Relaxed structures from a DFT study of interstitial F in amorphous InGaZnO4

They can include metastable forms and reference structures, such as a clean host or a free molecule. Learned potentials proposed many of the starting structures, and made any amorphous part.

A periodic cell (1 F, 24 Ga, 24 In, 96 O and 24 Zn atoms, charge -1), relaxed in r2SCAN:
169
Lattice="12.9211 0 0 0 12.9211 0 0 0 12.9211" pbc="T T T"
O 11.376 3.41 0.002
Ga 8.957 6.875 0.109
Zn 11.988 5.262 0.155
O 8.39 3.707 0.283
O 8.896 11.486 0.289
O 2.811 6.728 0.393
In 3.801 4.733 0.499
O 5.64 7.521 0.473
Ga 9.866 0.081 0.647
O 11.449 9.665 0.868
Ga 4.027 8.199 0.977
O 6.48 1.482 1.129
O 1.046 11.278 1.096
O 5.907 4.89 1.19
O 3.462 2.339 1.304
O 0.534 2.504 1.439
In 7.467 9.978 1.357
O 9.586 1.658 1.526
Ga 7.921 2.516 1.619
O 0.033 6.005 1.596
In 11.973 7.837 1.678
Ga 12.279 11.032 1.673
O 11.338 12.615 1.683
O 8.33 6.37 1.78
O 4.09 9.872 1.856
Ga 6.475 6.678 1.983
In 2.906 11.565 2.006
In 11.474 2.643 2.052
Zn 4.917 1.459 2.349
Ga 2.03 3.099 2.283
Zn 1.763 6.616 2.309
O 2.831 4.779 2.355
O 6.648 8.527 2.648
O 0.816 8.553 2.632
O 3.75 7.368 2.708
F 9.361 9.706 2.795
O 10.928 4.437 2.853
O 3.74 0.094 3.147
Zn 9.456 5.575 3.107
O 6.992 11.14 3.071
O 8.092 3.006 3.354
O 10.827 7.222 3.395
O 12.283 10.884 3.513
O 4.93 2.824 3.699
Zn 12.325 5.416 3.734
O 6.16 6.017 3.84
In 3.818 9.135 3.845
Zn 3.858 5.874 3.909
In 11.231 12.639 3.943
O 11.522 1.792 3.988
Ga 0.671 9.715 4.05
O 2.306 10.653 3.991
O 9.144 0.173 4.105
O 1.88 2.706 4.076
O 1.126 6.089 4.205
Ga 9.913 8.57 4.181
Ga 7.006 9.563 4.194
In 6.542 3.957 4.27
Zn 9.477 2.101 4.416
Ga 7.528 12.343 4.384
O 8.218 8.256 4.833
Ga 3.533 2.979 4.887
O 8.655 5.33 4.945
In 2.897 12.729 5.027
Ga 7.408 6.677 5.146
O 5.393 9.504 5.13
O 0.856 0.225 5.168
O 6.142 0.156 5.33
In 0.215 2.411 5.376
O 3.855 4.72 5.415
O 3.253 7.723 5.352
O 12.074 4.338 5.512
Ga 1.492 7.222 5.546
O 10.62 9.595 5.468
O 0.455 8.756 5.65
O 7.718 10.83 5.597
O 11.167 12.437 6.001
O 3.635 1.567 6.073
O 9.626 2.67 6.23
O 6.371 3.491 6.248
In 10.131 4.705 6.472
In 5.68 11.219 6.528
In 9.625 11.161 6.542
O 3.581 11.515 6.54
Zn 4.698 8.009 6.637
O 6.507 6.863 6.739
Ga 12.832 12.656 6.71
In 5.828 1.584 6.938
O 1.669 3.512 6.976
O 10.523 6.857 6.993
In 11.701 8.588 6.994
Zn 0.129 4.824 7.141
O 1.285 6.399 7.229
O 12.914 1.476 7.316
In 3.08 5.07 7.303
Zn 6.718 4.961 7.411
O 8.634 12.735 7.459
Ga 9.13 1.58 7.58
O 0.471 11.212 7.646
Zn 2.554 1.952 7.821
O 5.569 9.497 7.834
Zn 2.325 10.875 7.791
O 3.979 6.794 7.998
O 8.642 5.115 8.066
O 10.664 10.157 8.095
O 5.824 12.608 8.09
O 11.537 4.315 8.23
Zn 6.796 8.08 8.336
O 4.505 2.029 8.545
O 7.547 2.083 8.456
Ga 9.473 6.723 8.543
Zn 12.022 2.384 8.708
Zn 1.739 7.728 8.693
O 2.835 9.288 8.703
O 12.771 8.411 8.921
O 10.296 1.542 9.007
O 8.525 8.247 8.989
Zn 7.5 0.018 9.085
O 2.308 0.466 9.092
O 6.051 4.893 9.18
O 3.163 4.349 9.313
Ga 4.51 9.527 9.388
In 12.366 10.487 9.409
Zn 8.01 3.73 9.578
Zn 9.411 9.848 9.577
In 4.461 0.144 9.657
In 4.559 6.253 9.93
O 12.004 12.552 9.94
O 10.547 6.427 9.967
In 4.939 3.328 10.112
Ga 11.327 4.695 10.077
Ga 0.908 0.039 10.213
Ga 10.277 0.186 10.23
O 5.566 8.129 10.163
O 9.003 11.709 10.164
O 12.78 3.245 10.317
O 2.387 6.71 10.348
O 4.408 11.088 10.298
O 1.201 11.127 10.419
O 9.743 3.829 10.593
In 1.534 4.626 10.563
O 6.606 0.092 10.835
In 11.878 7.687 10.945
O 10.915 9.585 10.852
O 6.815 3.192 11.216
O 12.69 5.672 11.196
O 4.413 1.584 11.291
O 4.85 4.978 11.618
Zn 7.622 11.627 11.651
O 0.972 0.903 11.818
O 9.946 1.013 11.897
O 7.673 6.243 11.859
Ga 2.138 7.629 11.893
Zn 6.666 8.136 11.85
O 0.584 8.557 12.024
Zn 6.294 1.488 12.115
Ga 9.734 2.927 12.167
In 1.674 10.489 12.247
Zn 4.661 10.892 12.218
Zn 0.216 2.644 12.303
O 2.168 3.644 12.261
O 3.305 9.12 12.258
Ga 6.796 4.698 12.422
O 6.426 10.291 12.454
In 2.826 1.347 12.558
Zn 10.022 9.894 12.551
O 8.496 8.689 12.826
O 10.8 6.911 12.901
O 3.309 12.114 12.876

A periodic cell (1 F, 24 Ga, 24 In, 96 O and 24 Zn atoms, charge -1), relaxed in HSE06:
169
Lattice="12.9211 0 0 0 12.9211 0 0 0 12.9211" pbc="T T T"
O 11.371 3.425 0.006
Ga 8.949 6.885 0.1
Zn 11.978 5.282 0.158
O 8.375 3.68 0.275
O 8.892 11.496 0.287
O 2.808 6.752 0.385
In 3.793 4.762 0.484
O 5.631 7.503 0.509
Ga 9.856 0.09 0.651
O 11.466 9.685 0.847
Ga 4.032 8.191 1.022
O 6.475 1.481 1.132
O 1.048 11.275 1.107
O 5.885 4.88 1.177
O 3.417 2.246 1.309
O 0.494 2.468 1.431
In 7.47 9.99 1.352
O 9.573 1.658 1.546
Ga 7.909 2.518 1.632
O 12.906 6.042 1.625
In 11.894 7.859 1.689
Ga 12.278 11.042 1.682
O 11.318 12.609 1.686
O 8.355 6.348 1.762
O 4.082 9.847 1.902
Ga 6.508 6.668 2.005
In 2.907 11.536 2.014
In 11.454 2.647 2.054
Ga 2.005 3.041 2.249
Zn 1.703 6.748 2.191
Zn 4.899 1.423 2.347
O 2.734 4.743 2.266
O 6.685 8.533 2.631
O 0.741 8.575 2.622
O 3.682 7.35 2.744
F 9.4 9.716 2.793
O 10.964 4.441 2.854
Zn 9.49 5.586 3.12
O 7.023 11.138 3.073
O 3.746 0.039 3.164
O 8.036 3.035 3.364
O 10.825 7.25 3.41
O 12.271 10.911 3.517
O 4.862 2.805 3.681
Zn 12.4 5.407 3.712
O 6.302 6.012 3.827
Zn 3.382 5.788 3.897
In 3.8 9.114 3.879
In 11.189 12.651 3.929
O 11.511 1.789 3.983
O 2.286 10.627 3.993
O 9.126 0.199 4.12
O 1.846 2.731 4.065
Ga 0.642 9.725 4.05
In 6.43 3.97 4.227
O 1.242 6.12 4.207
Ga 9.907 8.59 4.195
Ga 7.004 9.56 4.184
Zn 9.434 2.134 4.429
Ga 7.528 12.337 4.396
O 8.219 8.274 4.833
Ga 3.493 2.956 4.898
O 8.784 5.379 4.98
In 2.906 12.71 5.033
Ga 7.483 6.661 5.15
O 5.399 9.511 5.114
O 0.888 0.236 5.188
O 6.15 0.153 5.342
In 0.193 2.397 5.36
O 3.83 4.705 5.4
O 3.216 7.803 5.421
O 12.122 4.354 5.497
O 10.604 9.596 5.495
Ga 1.481 7.262 5.592
O 0.403 8.752 5.64
O 7.722 10.838 5.608
O 11.185 12.41 5.973
O 3.637 1.55 6.071
O 9.663 2.681 6.245
O 6.367 3.488 6.209
In 10.174 4.716 6.483
In 5.687 11.214 6.525
In 9.633 11.174 6.546
O 3.595 11.498 6.527
Zn 4.736 7.975 6.622
O 6.552 6.853 6.728
Ga 12.834 12.663 6.7
In 5.844 1.589 6.93
O 1.698 3.5 6.979
O 10.56 6.858 7.033
In 11.679 8.601 7.012
Zn 0.162 4.798 7.143
O 1.301 6.393 7.24
O 12.871 1.489 7.289
In 3.091 5.059 7.307
Zn 6.744 4.945 7.395
O 8.668 12.745 7.466
Ga 9.153 1.59 7.585
O 0.486 11.245 7.665
Zn 2.585 1.945 7.826
O 5.59 9.487 7.823
Zn 2.329 10.842 7.763
O 4.024 6.752 7.984
O 8.663 5.113 8.074
O 10.677 10.182 8.099
O 5.834 12.608 8.078
O 11.559 4.324 8.233
Zn 6.827 8.081 8.316
O 7.56 2.088 8.433
O 4.533 2.024 8.541
Ga 9.492 6.713 8.56
Zn 12.019 2.39 8.712
Zn 1.731 7.728 8.71
O 2.852 9.271 8.694
O 12.772 8.43 8.919
O 10.298 1.54 9.026
O 8.549 8.243 8.984
Zn 7.507 0.028 9.076
O 2.325 0.469 9.105
O 6.051 4.866 9.163
O 3.155 4.337 9.316
Ga 4.527 9.517 9.366
In 12.373 10.497 9.411
In 4.483 0.142 9.646
Zn 8.011 3.733 9.58
Zn 9.431 9.851 9.575
In 4.584 6.242 9.911
O 10.57 6.426 9.981
O 12.013 12.554 9.95
In 4.932 3.327 10.109
Ga 11.345 4.696 10.084
Ga 0.923 0.025 10.208
Ga 10.287 0.185 10.243
O 5.561 8.122 10.164
O 9.011 11.714 10.173
O 12.793 3.264 10.32
O 2.415 6.708 10.346
O 4.429 11.083 10.268
O 1.194 11.12 10.442
O 9.756 3.834 10.596
In 1.55 4.628 10.586
O 6.61 0.099 10.83
In 11.893 7.693 10.943
O 10.93 9.582 10.85
O 6.796 3.202 11.215
O 12.709 5.681 11.205
O 4.408 1.576 11.276
O 4.836 4.987 11.604
Zn 7.615 11.631 11.651
O 0.99 0.908 11.799
O 9.954 1.021 11.909
O 7.659 6.242 11.869
Ga 2.174 7.655 11.867
Zn 6.641 8.13 11.874
O 0.611 8.559 11.988
Zn 6.29 1.496 12.112
Ga 9.738 2.935 12.168
Zn 4.644 10.864 12.189
Zn 0.218 2.636 12.305
O 2.18 3.651 12.273
O 3.306 9.139 12.292
In 1.657 10.485 12.264
Ga 6.788 4.695 12.426
In 2.837 1.303 12.541
Zn 10.023 9.899 12.548
O 6.422 10.295 12.466
O 8.494 8.697 12.829
O 10.793 6.931 12.895
O 3.305 12.088 12.888

A periodic cell (24 Ga, 24 In, 96 O and 24 Zn atoms), relaxed in r2SCAN:
168
Lattice="12.9211 0 0 0 12.9211 0 0 0 12.9211" pbc="T T T"
O 10.697 6.944 0.063
O 8.343 8.703 0.113
Zn 11.91 5.297 0.206
Ga 8.858 6.907 0.228
O 8.363 3.683 0.283
O 2.712 6.723 0.302
O 9.094 11.567 0.273
In 3.726 4.761 0.453
O 5.723 7.71 0.544
Ga 10.072 0.116 0.573
Ga 3.954 8.172 0.83
O 1.31 11.128 0.872
O 6.489 1.48 1.087
O 5.825 4.959 1.139
O 11.359 9.678 1.12
O 3.496 2.461 1.259
In 6.699 9.726 1.349
O 0.555 2.558 1.401
O 9.668 1.613 1.539
Ga 12.535 11.012 1.509
Ga 7.984 2.426 1.596
O 12.874 6.048 1.636
O 11.577 12.623 1.557
O 4.381 9.895 1.707
O 8.236 6.354 1.876
In 11.879 7.851 1.892
In 3.082 11.543 1.927
In 11.506 2.648 2.042
Ga 6.37 6.598 2.04
Zn 4.933 1.521 2.292
Ga 2.031 3.142 2.275
O 2.804 4.83 2.343
Zn 1.725 6.634 2.281
O 3.733 7.371 2.568
O 0.855 8.532 2.575
O 10.898 4.418 2.82
O 6.41 8.376 2.956
O 3.797 0.127 3.08
Zn 9.421 5.52 3.118
O 7.203 10.917 3.079
O 8.114 2.865 3.348
O 12.619 10.998 3.377
O 10.859 7.082 3.646
O 4.971 2.832 3.684
In 4.14 9.045 3.735
Zn 12.283 5.429 3.755
In 11.343 12.576 3.822
Zn 3.833 5.878 3.894
O 6.05 5.901 3.857
Ga 0.927 9.76 3.917
O 2.607 10.591 3.863
O 11.563 1.74 3.962
O 1.906 2.702 4.049
O 9.221 0.04 4.077
O 1.114 6.107 4.207
In 6.63 3.876 4.297
Ga 7.17 9.488 4.339
Zn 9.525 1.967 4.385
Ga 7.586 12.247 4.368
O 8.323 8.114 4.829
Ga 3.564 2.986 4.851
O 8.521 5.248 4.912
In 2.993 12.709 4.972
Ga 7.287 6.637 5.096
Ga 10.139 7.894 5.132
O 0.967 0.218 5.179
O 3.378 7.642 5.233
O 5.487 9.514 5.236
O 6.181 0.067 5.312
In 0.235 2.413 5.338
O 3.845 4.707 5.422
O 12.022 4.302 5.464
Ga 1.577 7.265 5.488
O 0.737 8.918 5.571
O 10.707 9.556 5.577
O 7.796 10.785 5.653
O 11.272 12.31 5.881
O 3.668 1.562 6.022
O 9.543 2.615 6.186
O 6.389 3.464 6.279
In 10.064 4.621 6.416
Zn 4.691 8.036 6.644
In 5.696 11.219 6.575
In 9.66 11.226 6.578
O 3.584 11.568 6.596
O 10.399 6.846 6.673
O 6.47 6.886 6.726
Ga 12.884 12.649 6.664
In 5.816 1.57 6.906
O 1.593 3.565 6.914
Zn 0.078 4.93 7.033
In 12.183 9.322 7.026
O 1.274 6.469 7.175
O 12.863 1.466 7.256
In 3.041 5.106 7.269
Zn 6.684 4.988 7.393
O 8.56 12.765 7.421
Ga 9.054 1.595 7.592
O 0.424 11.129 7.592
Zn 2.498 2.035 7.703
Zn 2.303 10.819 7.757
O 5.542 9.568 7.935
O 8.631 5.159 8.012
O 3.932 6.841 7.988
O 5.784 12.64 8.141
O 11.507 4.367 8.154
O 10.723 10.399 8.223
Ga 9.486 6.807 8.349
O 4.441 2.099 8.45
Zn 6.75 8.102 8.353
O 7.504 2.072 8.539
Zn 12.011 2.452 8.613
Zn 1.691 7.744 8.707
O 8.545 8.329 8.807
O 2.812 9.303 8.77
O 10.299 1.59 8.946
O 12.783 8.549 8.897
O 2.161 0.582 8.979
Zn 7.438 0.02 9.158
O 6.035 4.952 9.168
O 3.128 4.391 9.276
In 4.222 0.217 9.464
Ga 4.473 9.57 9.481
Zn 7.983 3.809 9.554
Zn 9.387 9.903 9.55
O 10.586 6.51 9.755
In 12.325 10.463 9.768
In 4.47 6.281 9.92
In 4.92 3.369 10.041
Ga 11.286 4.749 10.004
O 11.961 12.566 10.024
O 8.949 11.818 10.087
Ga 0.825 0.162 10.178
Ga 10.25 0.262 10.187
O 12.755 3.272 10.245
O 5.552 8.136 10.164
O 2.283 6.709 10.334
O 4.147 11.185 10.342
O 1.226 11.269 10.355
In 1.465 4.671 10.512
O 9.707 3.92 10.567
In 11.71 7.666 11.049
O 10.729 9.573 10.975
O 6.556 12.895 11.028
O 4.396 1.595 11.161
O 6.783 3.232 11.189
O 12.569 5.661 11.217
O 4.818 5.01 11.59
O 0.995 0.967 11.8
O 9.963 1.105 11.846
Zn 6.686 8.099 11.782
O 0.436 8.656 11.838
Zn 7.867 11.645 11.757
O 7.66 6.258 11.888
Ga 1.937 7.682 11.859
In 2.286 10.776 11.96
Zn 5.168 11.721 11.957
Zn 6.288 1.562 12.079
Ga 9.728 2.993 12.128
O 3.284 8.994 12.14
O 2.138 3.677 12.194
Zn 0.177 2.69 12.263
O 6.446 10.37 12.321
Ga 6.761 4.71 12.411
In 2.837 1.511 12.501
Zn 9.922 9.84 12.788
O 11.363 3.436 12.907
O 3.558 12.33 12.867
